Relaxed structures from a DFT study of interstitial H near the interface of SiO2 on Si(111)

They can include metastable forms and reference structures, such as a clean host or a free molecule. Learned potentials proposed many of the starting structures, and made any amorphous part.

A periodic cell (H13O170Si364, net moment 1 μB), relaxed in HSE06:
547
Lattice="11.5491 13.3358 0 -11.5491 13.3358 0 -0.2515 0.7446 30.4363" pbc="T T T"
Si -2.003 3.616 0.56
Si -3.947 13.543 0.643
Si -2.008 16.958 0.551
Si -0.106 0.281 0.702
Si 0.026 6.888 0.717
Si 3.754 6.932 0.738
Si -5.948 10.334 0.693
Si -1.966 10.258 0.664
Si 1.853 10.276 0.718
Si 5.602 10.335 0.693
Si 7.609 13.543 0.656
Si -0.107 13.618 0.692
Si 1.959 16.792 0.737
Si 0.026 20.238 0.736
Si 3.756 20.27 0.738
Si -1.965 23.595 0.68
Si 1.85 23.614 0.736
Si 1.956 3.453 0.754
Si -7.771 13.729 0.795
Si 3.78 13.731 0.78
Si -5.89 16.944 0.814
Si 5.691 16.944 0.811
Si -3.929 6.856 0.853
Si -3.933 20.192 0.855
Si -0.087 2.506 1.448
Si -3.959 9.17 1.351
Si 7.588 9.17 1.356
Si -9.698 12.522 1.449
Si 1.854 12.521 1.431
Si -3.916 15.809 1.368
Si -0.087 15.846 1.432
Si 7.653 15.801 1.404
Si 1.897 5.72 1.487
Si -1.936 5.8 1.484
Si -0.057 9.124 1.456
Si -7.797 9.153 1.526
Si 3.752 9.153 1.521
Si -5.876 12.524 1.507
Si -2.011 12.474 1.459
Si 5.673 12.526 1.505
Si 9.542 12.474 1.477
Si -1.938 19.139 1.483
Si 1.898 19.058 1.482
Si -0.058 22.474 1.497
Si -5.889 19.156 1.585
Si 5.665 19.157 1.583
Si 3.838 15.85 1.73
Si -7.728 15.84 1.764
Si -3.925 15.819 3.747
Si -0.077 2.493 3.824
Si -1.965 5.798 3.84
Si 1.872 5.773 3.85
Si -0.073 9.116 3.798
Si -3.933 9.158 3.751
Si 7.615 9.16 3.756
Si -9.702 12.499 3.82
Si -2.007 12.478 3.811
Si 1.851 12.496 3.8
Si 9.547 12.481 3.832
Si -0.078 15.834 3.805
Si 7.647 15.807 3.792
Si -1.965 19.137 3.837
Si 1.873 19.112 3.845
Si -0.073 22.477 3.845
Si -7.775 9.151 3.87
Si 3.773 9.15 3.864
Si -5.86 12.498 3.859
Si 5.69 12.498 3.857
Si -5.866 19.159 3.915
Si 5.685 19.158 3.914
Si 3.81 15.835 4.012
Si -7.757 15.823 4.052
Si -0.073 11.344 4.547
Si -3.908 4.696 4.601
Si -0.058 4.696 4.65
Si -2.013 8.04 4.587
Si 1.849 8.014 4.607
Si -5.834 8.06 4.633
Si 5.712 8.06 4.632
Si -7.786 11.383 4.636
Si -3.927 11.364 4.596
Si 3.762 11.383 4.627
Si 7.621 11.365 4.604
Si -2.016 14.718 4.551
Si 1.846 14.712 4.612
Si 9.558 14.705 4.614
Si -3.909 18.032 4.593
Si -0.058 18.032 4.64
Si -2.015 21.376 4.594
Si 1.851 21.351 4.613
Si -0.072 24.709 4.611
Si 3.78 4.721 4.73
Si -9.723 14.7 4.665
Si -5.802 14.703 4.67
Si 5.745 14.702 4.671
Si 3.779 18.057 4.724
Si -0.077 11.314 6.884
Si -2.045 14.733 6.891
Si -3.91 4.708 6.961
Si -0.063 4.705 6.998
Si -2.004 8.043 6.963
Si 1.853 8.03 6.963
Si -5.836 8.054 6.988
Si 5.712 8.053 6.988
Si -7.779 11.378 6.995
Si -3.921 11.361 6.959
Si 3.771 11.377 6.987
Si 7.629 11.363 6.966
Si -9.715 14.697 7.02
Si -5.816 14.697 7.017
Si 1.881 14.725 6.953
Si 5.726 14.698 7.016
Si 9.553 14.705 6.975
Si -3.908 18.04 6.956
Si -0.064 18.041 6.988
Si -2.006 21.376 6.966
Si 1.854 21.363 6.966
Si -0.077 24.708 6.968
Si 3.781 4.715 7.055
Si 3.779 18.049 7.051
Si -0.09 13.582 7.378
Si 1.842 10.255 7.746
Si -1.99 16.93 7.748
Si -0.091 0.247 7.789
Si -1.995 3.595 7.754
Si 1.851 3.59 7.792
Si -3.92 6.93 7.771
Si -0.072 6.937 7.758
Si 3.783 6.946 7.778
Si -5.845 10.273 7.774
Si -1.998 10.267 7.763
Si 5.704 10.273 7.773
Si -7.766 13.6 7.788
Si -3.899 13.571 7.772
Si 3.781 13.594 7.786
Si 7.643 13.577 7.773
Si -5.819 16.93 7.765
Si 1.844 16.928 7.79
Si 5.725 16.931 7.765
Si -3.921 20.261 7.769
Si -0.072 20.269 7.758
Si 3.784 20.279 7.777
Si -1.995 23.596 7.764
Si 1.839 23.585 7.75
H -0.189 13.527 8.973
Si -1.996 3.601 10.102
Si 1.853 3.594 10.137
Si -3.923 6.935 10.138
Si -0.061 6.936 10.118
Si 3.783 6.936 10.124
Si 1.823 10.241 10.103
Si -5.841 10.272 10.131
Si -1.988 10.267 10.135
Si 5.702 10.272 10.13
Si -3.91 13.582 10.126
Si 7.633 13.577 10.124
Si 11.453 13.581 10.145
Si -5.815 16.932 10.108
Si -2.002 16.932 10.1
Si 1.857 16.926 10.137
Si 5.733 16.932 10.108
Si -3.923 20.267 10.136
Si -0.061 20.267 10.117
Si 3.783 20.269 10.123
Si -1.993 23.6 10.13
Si 1.831 23.578 10.104
Si -7.768 13.6 10.154
Si 3.779 13.606 10.153
Si -0.096 13.582 10.635
Si -0.086 2.483 10.886
Si -1.983 5.828 10.886
Si 1.866 5.819 10.913
Si -7.779 9.158 10.879
Si -3.912 9.166 10.921
Si 3.765 9.161 10.882
Si -9.708 12.459 10.883
Si -5.836 12.486 10.938
Si 5.708 12.486 10.937
Si -3.902 15.801 10.895
Si 7.649 15.801 10.887
Si -7.745 15.85 10.891
Si 3.805 15.851 10.897
Si -5.853 19.143 10.911
Si 5.696 19.143 10.912
Si -1.983 19.16 10.886
Si 1.865 19.152 10.915
Si -3.915 22.499 10.915
Si -0.086 22.475 10.944
Si -0.087 9.14 10.953
Si -2.072 12.445 11.05
Si 1.889 12.43 10.951
Si 9.531 12.476 10.961
Si -0.088 15.877 10.955
Si -0.082 2.486 13.227
Si -1.967 5.833 13.232
Si 3.762 9.156 13.223
Si -9.72 12.443 13.227
Si -3.887 15.797 13.242
Si 7.662 15.797 13.233
Si -7.73 15.878 13.236
Si 3.816 15.878 13.243
Si -1.966 19.169 13.236
Si 3.762 22.491 13.218
Si 1.878 5.818 13.273
Si -0.101 9.132 13.331
Si -3.913 9.169 13.286
Si 1.85 12.432 13.279
Si -5.844 12.486 13.307
Si 5.706 12.487 13.305
Si 9.506 12.485 13.333
Si -0.082 15.846 13.28
Si -5.86 19.131 13.27
Si 5.686 19.131 13.271
Si 1.876 19.153 13.278
Si -3.912 22.504 13.276
Si -0.1 22.467 13.321
Si -2.073 12.47 13.397
Si -9.661 14.707 13.834
Si 1.888 14.707 13.846
Si -3.885 4.696 13.93
Si -5.856 8.043 13.948
Si 5.695 8.044 13.945
Si -3.883 18.032 13.933
Si -0.052 4.704 14.02
Si -7.783 11.359 14.023
Si -5.831 14.739 14.026
Si 5.719 14.739 14.024
Si -2.038 8.013 14.135
Si 1.868 8.036 14.053
Si 3.788 11.348 14.062
Si -0.119 11.369 14.081
Si -1.979 14.723 14.13
Si 9.575 14.723 14.111
Si -0.053 18.061 14.059
Si -2.038 21.351 14.13
Si 1.867 21.372 14.05
Si -0.117 24.707 14.066
Si -3.984 11.342 14.229
Si 7.592 11.356 14.182
Si -7.778 18.065 14.182
Si 3.769 18.065 14.184
Si -9.622 14.684 16.116
Si 1.931 14.687 16.128
Si -3.858 17.996 16.245
Si 7.69 17.997 16.243
Si -5.862 8.045 16.263
Si 5.69 8.045 16.261
Si -0.02 4.713 16.366
Si 1.878 8.039 16.406
Si -7.815 11.345 16.368
Si 3.746 11.343 16.398
Si -0.178 11.362 16.437
Si -5.835 14.749 16.369
Si 5.716 14.751 16.366
Si -0.02 18.065 16.395
Si 1.876 21.374 16.404
Si -0.177 24.7 16.423
Si -2.076 7.948 16.529
Si -1.949 14.747 16.518
Si 9.605 14.746 16.501
Si -2.076 21.287 16.526
Si -4.018 11.327 16.635
Si 7.544 11.334 16.601
Si -7.778 18.074 16.626
Si 3.77 18.073 16.628
Si -7.753 13.586 17.024
Si 3.802 13.59 17.035
Si 1.816 3.453 17.145
Si 1.766 10.276 17.103
Si -11.479 13.626 17.056
Si 0.07 13.626 17.064
Si 1.765 23.612 17.093
Si -1.934 3.682 17.229
Si -4.103 6.792 17.152
Si -0.04 6.928 17.168
Si -3.942 13.644 17.18
Si 7.613 13.645 17.164
Si 1.816 16.792 17.157
Si -5.75 16.982 17.153
Si -1.934 17.02 17.241
Si 5.8 16.982 17.153
Si -4.101 20.128 17.151
Si -0.043 20.278 17.185
Si 3.853 7.057 17.306
Si -6.001 10.155 17.284
Si -2.065 10.165 17.316
Si 5.563 10.154 17.284
Si 3.849 20.391 17.306
Si -2.064 23.506 17.303
H -7.811 13.622 18.502
H 3.752 13.636 18.514
O -11 13.798 18.634
O 0.55 13.799 18.641
O 1.526 2.996 18.722
O -4.642 6.47 18.702
O 1.646 10.304 18.733
O 1.531 16.334 18.733
O -4.637 19.807 18.702
O 1.651 23.636 18.725
O -4.126 13.866 18.804
O 7.434 13.862 18.788
O -5.41 17.22 18.759
O 6.139 17.219 18.759
O -1.821 3.916 18.866
O 4.139 7.449 18.907
O 5.264 9.843 18.896
O -6.322 9.851 18.893
O -1.825 17.254 18.878
O 4.128 20.782 18.91
O -2.013 23.298 18.95
O -2.006 9.951 18.962
Si 0.174 6.82 19.497
Si -10.348 14.97 19.54
Si 1.202 14.971 19.548
Si 0.163 20.174 19.512
Si -4.988 18.516 19.645
Si 6.561 18.514 19.645
H 1.214 5.835 19.87
Si -7.018 8.726 19.859
Si 4.547 8.727 19.857
H 1.21 19.196 19.884
O -1.287 6.274 20.036
O 0.615 8.278 20.11
O -3.567 11.68 20.098
O 7.977 11.682 20.101
O -1.292 19.613 20.051
O 0.595 21.634 20.126
Si -2.025 4.827 20.201
Si 1.621 9.557 20.154
Si -3.52 13.287 20.166
Si 8.031 13.289 20.157
Si -2.029 18.165 20.212
Si 1.613 22.904 20.154
O -2.01 13.8 20.35
O 9.542 13.799 20.345
O -9.005 14.436 20.26
O 2.544 14.433 20.266
Si -2.648 10.384 20.379
Si -2.648 23.724 20.373
O -3.616 4.917 20.453
O 3.151 9.197 20.522
O -3.621 18.254 20.46
O 3.136 22.526 20.53
O 0.134 1.904 20.715
O 0.133 15.241 20.72
O -6.236 18.716 20.669
O 5.316 18.712 20.673
O -6.02 8.491 21.134
O 5.537 8.489 21.139
O -3.567 9.247 21.053
O -3.561 22.583 21.051
O 1.117 10.638 21.231
O 1.121 24 21.221
O -1.496 10.717 21.437
O -4.349 13.805 21.413
O 7.199 13.819 21.397
Si -0.905 14.23 21.436
Si 10.642 14.235 21.434
O -1.491 24.058 21.425
O -1.414 4.16 21.518
O -6.785 14.723 21.547
O 4.766 14.727 21.549
O -1.421 17.492 21.527
Si -8.381 14.8 21.695
Si 3.17 14.801 21.7
O -0.15 12.897 21.934
O -0.158 26.24 21.946
Si -4.84 9.157 22.049
Si -0.117 11.287 22.022
Si -0.118 24.63 22.019
Si 6.718 9.156 22.05
O -8.831 16.295 22.133
O 2.718 16.295 22.137
Si -6.358 18.847 22.277
Si 5.192 18.844 22.281
Si -5.523 14.211 22.399
Si 6.032 14.215 22.393
O 1.388 6.815 22.59
O -5.25 10.617 22.611
O 6.311 10.616 22.615
O 10.022 15.122 22.645
O 1.39 20.153 22.596
O -4.911 6.09 22.68
O -1.521 15.113 22.652
O -4.913 19.428 22.678
O 3.941 6.438 22.758
O -8.906 13.776 22.842
O 2.648 13.776 22.847
O 3.942 19.772 22.762
Si -1.116 3.35 22.866
Si -1.116 16.678 22.871
H 0.608 7.223 22.964
H 0.612 20.564 22.972
O -6.428 17.439 23.066
O 5.124 17.438 23.073
O 0.425 3.44 23.241
O 0.425 16.775 23.245
O -5.975 12.972 23.298
O 5.589 12.974 23.293
O -4.439 8.399 23.443
O -4.959 15.337 23.39
O 6.601 15.34 23.384
O -4.428 21.733 23.443
Si 1.987 3.388 23.52
Si 1.987 16.724 23.523
O 0.01 24.169 23.547
Si 2.553 6.338 23.609
O 0.008 10.842 23.555
Si 2.555 19.674 23.615
Si -5.515 11.56 23.888
Si 6.043 11.563 23.889
Si -4.522 6.89 24.01
Si -4.517 20.224 24.009
O -1.858 4.018 24.119
O 2.45 4.805 24.071
Si -5.563 16.612 24.145
Si 5.994 16.609 24.146
O -1.86 17.34 24.126
O 2.45 18.141 24.075
Si -9.282 14.039 24.402
Si 2.269 14.04 24.406
O -3.127 6.324 24.635
O -3.122 19.654 24.628
O -10.797 13.593 24.676
O 0.752 13.594 24.674
O -9.21 15.628 24.652
O 2.341 15.629 24.655
O -6.735 11.047 24.805
O 4.82 11.053 24.803
O -4.331 17.394 24.802
O 7.224 17.393 24.805
O -4.223 11.746 24.86
O 7.332 11.748 24.865
H -1.689 13.088 24.882
H 9.857 13.104 24.89
O 2.371 7.146 25.009
Si 0.721 10.581 24.966
O 2.3 10.876 24.952
O 2.37 20.48 25.017
Si 0.715 23.914 24.963
O 2.294 24.212 24.957
Si -2.905 4.759 25.065
Si -2.908 18.09 25.063
O -5.742 19.963 25.058
O 5.8 19.964 25.056
O 0.582 9.02 25.297
O -8.244 13.245 25.348
O 0.58 22.353 25.298
O 3.306 13.246 25.353
O -6.536 16.201 25.364
O 5.027 16.185 25.365
Si -8.007 11.662 25.585
Si 3.546 11.663 25.584
Si -0.436 13.058 25.633
Si -0.438 26.397 25.637
O 0.013 11.546 26.05
O 0.002 24.88 26.043
Si 1.467 7.93 26.091
Si 1.467 21.269 26.097
Si -4.013 11.973 26.451
Si 7.533 11.975 26.458
O -2.453 4.641 26.613
O -2.46 17.979 26.612
Si -5.815 19.609 26.64
Si 5.727 19.608 26.638
O -4.027 13.539 26.838
O 7.508 13.54 26.848
O 0.335 7.123 26.947
O -2.614 11.289 26.896
O 8.933 11.301 26.912
O -0.586 13.965 26.948
Si -6.462 16.594 26.928
Si 5.089 16.59 26.927
O 10.974 13.961 26.958
O -5.755 18.048 27.034
O 5.788 18.047 27.028
O 0.34 20.466 26.965
O -4.519 7.026 27.172
O 2.46 8.577 27.195
O 3.76 11.45 27.176
O -7.789 11.453 27.177
O -4.511 20.366 27.173
O 2.464 21.922 27.194
O 4.364 6.803 27.272
O -5.188 11.261 27.268
O 6.359 11.252 27.266
O 4.359 20.14 27.273
O -7.911 16.657 27.61
O 3.634 16.653 27.596
O -5.628 15.465 27.711
O 5.921 15.472 27.726
O -0.612 3.146 27.803
O -0.921 9.362 27.8
O -3.064 15.745 27.814
O 8.489 15.742 27.806
O -0.616 16.484 27.797
O -0.922 22.708 27.797
Si -2.124 3.703 27.892
O -9.976 15.113 27.936
O 1.568 15.112 27.922
Si -2.127 17.041 27.889
Si 3.755 8.08 28.026
O -6.666 9.233 28.021
O 4.877 9.23 28.029
Si -6.537 10.837 28.003
Si 5.01 10.834 28.004
Si -4.247 14.685 27.955
Si 7.302 14.689 27.963
Si -0.028 14.994 28.041
Si 3.757 21.421 28.024
Si -0.023 1.657 28.051
O -2.085 7.044 28.082
Si -0.646 7.773 28.067
Si -2.24 10.265 28.087
O -2.08 20.388 28.096
Si -0.644 21.123 28.079
Si -2.24 23.608 28.098
O -3.479 9.232 28.249
Si -3.578 7.623 28.298
Si -3.576 20.964 28.304
O -3.478 22.573 28.26
Si -8.855 15.973 28.712
Si 2.69 15.97 28.698
O -2.32 4.419 29.336
O -2.318 17.766 29.329
O -4.247 14.067 29.443
O -0.451 1.082 29.497
O 0.008 7.579 29.523
O 3.384 7.681 29.533
O -2.083 11.098 29.456
O -6.483 11.345 29.524
O 5.069 11.348 29.523
O 7.314 14.08 29.455
O -0.453 14.418 29.486
O 0.005 20.955 29.54
O 3.387 21.027 29.533
O -2.074 24.43 29.473
O 1.992 3.813 29.598
O -8.035 14.914 29.634
O 3.51 14.91 29.618
O 1.99 17.149 29.581
O -4.255 7.223 29.689
H 1.629 10.982 29.663
O -4.261 20.56 29.69
H 1.614 24.32 29.682
H -6.327 17.719 29.774
H 5.302 17.716 29.766
